Relaxed structures from a DFT study of these cases:
- Ge2H6 adsorbed on amorphous Si3N4 with 4.3 NH2 and 4.3 NH per nm²
- the reaction Ge2H6 → Ge2H5* + H* (with the H going to the surface's N, opening one of the surface's Si-N bonds) on amorphous Si3N4 with 4.3 NH2 and 4.3 NH per nm²
- the reaction N-H* + Ge2H6 → N-GeH3* + GeH4 on amorphous Si3N4 with 4.3 NH2 and 4.3 NH per nm²
- the reaction N-H* + Ge2H6 → N-GeH2(GeH3)* + H2 on amorphous Si3N4 with 4.3 NH2 and 4.3 NH per nm²

They can include metastable forms and reference structures, such as a clean host or a free molecule. Learned potentials proposed many of the starting structures, and made any amorphous part.

A slab (H28N46Si31), relaxed in r2SCAN+rVV10 with the first 39 atoms held:
105
Lattice="10.7284 0 0 0.5929 10.8538 0 0 0 27.5" pbc="T T F"
H 2.188 4.547 6
H 5.754 2.33 6.18
H 10.494 4.26 6.169
H 3.997 7.335 6.398
H 6.981 8.052 6.418
H 3.483 2.948 6.589
H 6.258 10.457 6.727
H 5.228 4.858 6.786
Si 1.007 4.578 6.898
H 1.956 8.568 7.009
H 10.335 1.802 7.178
N 3.734 6.919 7.282
Si 5.192 1.868 7.478
N 3.711 2.662 7.536
N 8.811 6.255 7.483
H 2.967 10.382 7.474
N 5.474 0.144 7.553
H 8.732 0.884 7.606
H 11.187 8.916 7.608
N 0.959 6.191 7.706
Si 7.428 7.49 7.714
N 8.138 0.096 7.828
Si 4.791 5.75 7.882
Si 2.231 7.385 7.867
N 10.335 8.554 8.019
N 1.193 3.546 8.276
Si 10.277 6.88 8.401
N 3.258 10.443 8.433
Si 10.619 2.415 8.501
N 6.178 6.616 8.522
Si 6.696 0.455 8.708
N 6.376 2.136 8.84
Si 2.89 3.427 8.774
Si 9.291 9.658 8.783
Si 8.696 4.95 8.914
N 7.897 8.588 8.904
N 9.094 3.269 8.985
N 3.942 4.813 9.137
N 2.371 7.853 9.543
Si 2.262 0.796 9.616
N 0.541 1.135 9.557
Si 3.484 9.262 9.63
Si 7.498 3.028 9.839
N 9.795 5.968 9.782
N 7.276 4.741 9.897
N 3.079 2.261 9.997
N 4.979 8.627 9.998
Si 6.638 8.919 10.039
Si 6.423 6.199 10.214
N 7.104 10.531 10.345
N 9.649 10.518 10.316
Si 3.922 5.09 10.826
N 3.424 10.561 10.811
Si 10.532 0.266 10.899
Si 1.965 7.062 11.103
N 7.031 7.591 11.1
N 5.012 6.282 11.247
N 2.298 5.337 11.284
Si 10.029 5.747 11.438
N 7.793 2.456 11.458
Si 8.429 10.336 11.509
Si 3.653 2.448 11.624
N 4.639 3.788 11.6
Si 4.703 7.944 11.613
N 0.965 9.676 11.614
N 10.508 4.113 11.787
N 11.108 7.047 11.755
N 3.036 7.986 12.143
N 4.739 1.269 12.251
N 10.5 1.358 12.263
Si 9.446 2.758 12.271
Si 4.374 10.705 12.269
Si 1.427 4.235 12.366
Si 10.638 8.57 12.423
N 8.96 8.858 12.372
Si 6.457 1.771 12.544
H 5.112 4.003 12.474
N 8.738 6.033 12.523
Si 7.915 7.512 12.542
N 2.217 2.701 12.576
N 5.259 9.277 12.587
Si 2.142 9.356 12.842
N 7.389 0.384 12.896
H 8.504 5.301 13.181
Si 1.279 1.388 13.265
N 2.941 10.816 13.327
H 5.77 9.122 13.45
H 7.903 10.685 13.737
N 6.228 2.893 13.821
N 9.086 3.186 13.922
N 0.862 8.789 13.873
N 1.297 4.842 13.996
N 7.024 7.63 14.032
H 0.942 5.789 14.055
H 7.063 3.316 14.211
H 6.374 6.877 14.227
H 9.848 3.745 14.296
H 8.977 2.379 14.528
H 5.519 2.683 14.506
H 2.159 4.793 14.526
H 0.968 8.12 14.621
H 7.612 7.758 14.845
N 0.855 1.655 14.907
H 0.749 2.612 15.212
H 1.435 1.143 15.555

A slab (Ge2H32N46Si31), relaxed in r2SCAN+rVV10 with the first 39 atoms held:
111
Lattice="10.7284 0 0 0.5929 10.8538 0 0 0 27.5" pbc="T T F"
H 2.188 4.547 6
H 5.754 2.33 6.18
H 10.494 4.26 6.169
H 3.997 7.335 6.398
H 6.981 8.052 6.418
H 3.483 2.948 6.589
H 6.258 10.457 6.727
H 5.228 4.858 6.786
Si 1.007 4.578 6.898
H 1.956 8.568 7.009
H 10.335 1.802 7.178
N 3.734 6.919 7.282
Si 5.192 1.868 7.478
N 3.711 2.662 7.536
N 8.811 6.255 7.483
H 2.967 10.382 7.474
N 5.474 0.144 7.553
H 8.732 0.884 7.606
H 11.187 8.916 7.608
N 0.959 6.191 7.706
Si 7.428 7.49 7.714
N 8.138 0.096 7.828
Si 4.791 5.75 7.882
Si 2.231 7.385 7.867
N 10.335 8.554 8.019
N 1.193 3.546 8.276
Si 10.277 6.88 8.401
N 3.258 10.443 8.433
Si 10.619 2.415 8.501
N 6.178 6.616 8.522
Si 6.696 0.455 8.708
N 6.376 2.136 8.84
Si 2.89 3.427 8.774
Si 9.291 9.658 8.783
Si 8.696 4.95 8.914
N 7.897 8.588 8.904
N 9.094 3.269 8.985
N 3.942 4.813 9.137
N 2.371 7.853 9.543
Si 2.263 0.796 9.616
N 0.541 1.136 9.558
Si 3.484 9.262 9.631
Si 7.499 3.028 9.835
N 9.794 5.97 9.783
N 7.276 4.74 9.895
N 3.084 2.26 9.995
N 4.978 8.626 10
Si 6.637 8.919 10.039
Si 6.423 6.199 10.215
N 7.102 10.532 10.345
N 9.648 10.517 10.316
Si 3.921 5.09 10.826
N 3.425 10.561 10.811
Si 10.531 0.264 10.9
Si 1.963 7.063 11.103
N 7.03 7.592 11.101
N 5.012 6.281 11.248
N 2.296 5.337 11.281
Si 10.026 5.747 11.437
N 7.797 2.452 11.451
Si 8.427 10.335 11.511
Si 3.647 2.447 11.624
N 4.634 3.787 11.607
Si 4.703 7.943 11.615
N 0.964 9.674 11.614
N 10.506 4.114 11.785
N 11.106 7.046 11.757
N 3.035 7.985 12.144
N 4.734 1.271 12.259
N 10.494 1.355 12.264
Si 9.446 2.757 12.267
Si 4.37 10.704 12.273
Si 1.424 4.235 12.362
Si 10.636 8.569 12.424
N 8.958 8.859 12.374
Si 6.456 1.772 12.536
H 5.104 4.008 12.481
N 8.728 6.03 12.518
Si 7.913 7.514 12.546
N 2.205 2.697 12.562
N 5.258 9.277 12.589
Si 2.139 9.355 12.844
N 7.381 0.383 12.896
H 8.529 5.316 13.206
Si 1.275 1.387 13.265
N 2.936 10.816 13.328
H 5.761 9.12 13.456
H 7.888 10.685 13.737
N 6.261 2.891 13.822
N 9.09 3.19 13.921
N 0.859 8.79 13.874
N 1.302 4.836 13.994
N 7.029 7.632 14.037
H 7.145 3.348 14.057
H 0.974 5.793 14.063
H 9.852 3.755 14.29
H 6.401 6.869 14.26
H 8.988 2.387 14.532
H 2.159 4.753 14.53
H 0.959 8.132 14.631
H 7.61 7.81 14.846
N 0.856 1.664 14.906
H 3.748 3.041 14.947
H 0.766 2.623 15.21
Ge 5.172 2.594 15.276
H 1.429 1.144 15.554
H 5.127 1.104 15.648
H 6.421 5.325 16.5
Ge 6.113 3.928 17.042
H 7.42 3.335 17.56
H 5.156 4.085 18.219

A slab (Ge2H32N46Si31), relaxed in r2SCAN+rVV10 with the first 39 atoms held:
111
Lattice="10.7284 0 0 0.5929 10.8538 0 0 0 27.5" pbc="T T F"
H 2.188 4.547 6
H 5.754 2.33 6.18
H 10.494 4.26 6.169
H 3.997 7.335 6.398
H 6.981 8.052 6.418
H 3.483 2.948 6.589
H 6.258 10.457 6.727
H 5.228 4.858 6.786
Si 1.007 4.578 6.898
H 1.956 8.568 7.009
H 10.335 1.802 7.178
N 3.734 6.919 7.282
Si 5.192 1.868 7.478
N 3.711 2.662 7.536
N 8.811 6.255 7.483
H 2.967 10.382 7.474
N 5.474 0.144 7.553
H 8.732 0.884 7.606
H 11.187 8.916 7.608
N 0.959 6.191 7.706
Si 7.428 7.49 7.714
N 8.138 0.096 7.828
Si 4.791 5.75 7.882
Si 2.231 7.385 7.867
N 10.335 8.554 8.019
N 1.193 3.546 8.276
Si 10.277 6.88 8.401
N 3.258 10.443 8.433
Si 10.619 2.415 8.501
N 6.178 6.616 8.522
Si 6.696 0.455 8.708
N 6.376 2.136 8.84
Si 2.89 3.427 8.774
Si 9.291 9.658 8.783
Si 8.696 4.95 8.914
N 7.897 8.588 8.904
N 9.094 3.269 8.985
N 3.942 4.813 9.137
N 2.371 7.853 9.543
Si 2.264 0.796 9.616
N 0.543 1.136 9.556
Si 3.484 9.262 9.631
Si 7.498 3.027 9.839
N 9.792 5.972 9.782
N 7.277 4.741 9.898
N 3.081 2.262 9.998
N 4.979 8.626 9.997
Si 6.637 8.92 10.038
Si 6.423 6.2 10.215
N 7.105 10.532 10.344
N 9.651 10.52 10.314
Si 3.923 5.09 10.826
N 3.426 10.561 10.81
Si 10.535 0.265 10.898
Si 1.967 7.062 11.103
N 7.027 7.594 11.104
N 5.013 6.28 11.248
N 2.301 5.336 11.288
Si 10.028 5.748 11.436
N 7.794 2.452 11.456
Si 8.431 10.335 11.507
Si 3.653 2.447 11.625
N 4.642 3.787 11.603
Si 4.707 7.943 11.615
N 0.968 9.675 11.611
N 10.506 4.112 11.776
N 11.11 7.045 11.754
N 3.038 7.987 12.141
N 4.74 1.268 12.246
N 10.501 1.357 12.262
Si 9.447 2.756 12.264
Si 4.373 10.705 12.27
Si 1.421 4.235 12.363
Si 10.642 8.569 12.42
N 8.967 8.858 12.363
Si 6.453 1.765 12.548
H 5.113 4.015 12.473
N 8.737 6.036 12.523
Si 7.918 7.518 12.544
N 2.217 2.704 12.576
N 5.255 9.277 12.591
Si 2.144 9.356 12.842
N 7.382 0.375 12.895
H 8.519 5.314 13.198
Si 1.279 1.391 13.267
N 2.939 10.819 13.326
H 5.801 9.138 13.435
H 7.919 10.685 13.743
N 6.277 2.878 13.84
N 9.093 3.191 13.917
N 0.863 8.789 13.871
H 7.167 3.342 14.044
N 1.26 4.833 13.993
N 7.039 7.661 14.034
H 0.891 5.776 14.054
H 6.332 6.964 14.234
H 9.855 3.755 14.286
H 8.99 2.389 14.53
H 2.111 4.796 14.54
H 4.331 5.838 14.567
H 0.97 8.122 14.621
N 0.857 1.671 14.906
H 7.625 7.766 14.852
H 3.942 1.966 14.974
H 0.787 2.629 15.217
Ge 5.18 2.783 15.311
H 1.39 1.122 15.563
Ge 4.651 5.071 15.857
H 5.922 2.141 16.494
H 5.846 5.764 16.509
H 3.454 5.231 16.792
